Relaxed surfaces of Cs4Te3S3 (P1)

Miller indices refer to the conventional cell with roughly a = 7.1 Å, b = 8.4 Å, c = 7.1 Å, alpha = 89.5°, beta = 110.3°, gamma = 89.6°. A slab's termination, or an adsorbate's site, needn't be the most stable one. Unless it was free, the lattice is the bulk crystal's, which may come from another functional.

A (010) slab (8 Cs, 6 S and 6 Te atoms), relaxed in r2SCAN with the first 10 atoms held:
20
Lattice="7.0898 0 0 2.4133 6.6799 0 0 0 32.055" pbc="T T F"
Te 2.42 1.027 12.424
Cs 8.663 5.819 12.645
S 5.309 5.843 13.868
Te 7.687 2.448 13.962
Cs 4.192 2.58 15.421
Te 7.686 4.937 16.634
Cs 1.272 0.274 17.102
S 4.709 0.126 18.08
S 2.077 3.688 18.081
Cs 5.553 3.503 19.432
Te 7.768 5.177 8.27
Cs 1.278 0.648 8.683
S 4.654 0.291 9.694
S 2.139 3.911 9.677
Cs 5.482 3.658 10.864
Te 2.401 0.936 20.898
Cs 8.695 5.68 21.051
S 5.357 5.698 22.232
Te 7.742 2.313 22.565
Cs 4.202 2.621 23.719

A (010) slab (8 Cs, 6 S and 6 Te atoms), relaxed in r2SCAN with the first 8 atoms held:
20
Lattice="7.0898 0 0 2.4133 6.6799 0 0 0 31.8317" pbc="T T F"
Cs 1.272 0.274 12.868
S 4.709 0.126 13.845
S 2.077 3.688 13.847
Cs 5.553 3.503 15.198
Te 2.489 0.874 16.634
Cs 8.733 5.667 16.855
S 5.378 5.69 18.077
Te 7.756 2.295 18.171
Te 2.397 0.631 8.307
Cs 8.477 5.799 8.445
Te 7.722 2.351 9.526
S 5.337 5.703 10.002
Cs 4.203 2.509 11.103
Te 7.666 4.93 12.409
Cs 4.254 2.448 19.565
Te 7.828 4.831 20.826
Cs 1.411 0.121 21.309
S 4.839 0.014 22.275
S 2.17 3.543 22.295
Cs 5.807 3.27 23.43

A (001) slab (8 Cs, 6 S and 6 Te atoms), relaxed in r2SCAN with the first 6 atoms held:
20
Lattice="7.0898 0 0 0.0691 8.4452 0 0 0 28.7421" pbc="T T F"
Te 2.79 2.495 12.49
S 4.271 3.965 13.712
Cs 0.657 5.319 13.873
Cs 6.386 1.325 14.869
Te 2.86 8.314 15.027
Te 4.683 6.802 16.475
Te 5.599 8.396 8.068
Cs 2 1.287 8.384
Te 0.071 6.877 9.757
Cs 5.862 3.018 10.531
S 2.175 3.954 10.659
Cs 3.814 7.003 11.519
S 0.415 8.285 11.681
Cs 3.51 3.046 17.188
S 6.954 4.125 17.202
S 5.171 8.297 18.297
Cs 1.459 7.316 18.43
Te 0.395 2.856 19.177
S 1.756 4.407 20.382
Cs 5.191 5.43 20.377

A (100) slab (8 Cs, 6 S and 6 Te atoms), relaxed in r2SCAN with the first 7 atoms held:
20
Lattice="7.1024 0 0 -0.1201 8.4446 0 0 0 28.8039" pbc="T T F"
Cs 3.763 5.525 11.962
Te 2.785 1.746 12.85
S 4.376 0.288 13.91
Cs 0.603 7.178 13.947
Cs 6.374 3.154 14.857
S 2.734 4.502 15.23
Te 4.301 5.932 16.415
Cs 1.964 3.491 8.434
S 5.367 4.338 8.639
Te 6.745 5.881 9.85
Te 2.181 0.229 10.575
Cs 5.767 1.473 10.618
S 0.354 4.491 11.692
Cs 3.374 1.461 17.12
Te 6.915 0.071 17.4
S 4.968 4.439 18.175
Cs 1.301 5.066 18.529
Te 0.647 1.021 19.868
Cs 4.896 7.04 20.625
S 1.375 7.545 20.982

A (01-1) slab (12 Cs, 9 S and 9 Te atoms), relaxed in r2SCAN with the first 12 atoms held:
30
Lattice="7.0898 0 0 -2.3443 10.8619 0 0 0 31.1859" pbc="T T F"
Cs 3.768 3.37 12.61
Cs -0.704 7.566 13.383
S 2.157 0.314 13.618
Cs 3.466 10.323 14.118
Te 2.791 6.515 14.403
Cs 0.588 3.443 15.335
Te 2.721 0.366 15.981
S 4.202 2.276 16.04
Te 4.614 6.213 16.475
S 5.089 8.507 17.016
Cs 1.354 7.572 17.803
Cs 6.316 0.906 18.576
Cs 1.817 3.831 8.525
S 1.89 7.229 8.623
Te 5.356 2.412 8.826
Cs 5.565 6.48 8.839
Cs 0.937 10.283 10.178
Te 2.65 7.083 10.924
S 4.225 8.913 10.943
Te -0.158 1.982 11.074
S 0.285 4.239 11.785
S -0.158 4.453 18.67
Cs 3.505 3.72 19.369
Te 0.344 10.735 19.682
Cs 5.214 7.619 20.515
Te 0.302 4.659 21.025
S 1.771 6.536 21.128
Te 2.203 10.357 21.693
S 5.302 1.744 22.049
Cs 1.706 1.602 22.945
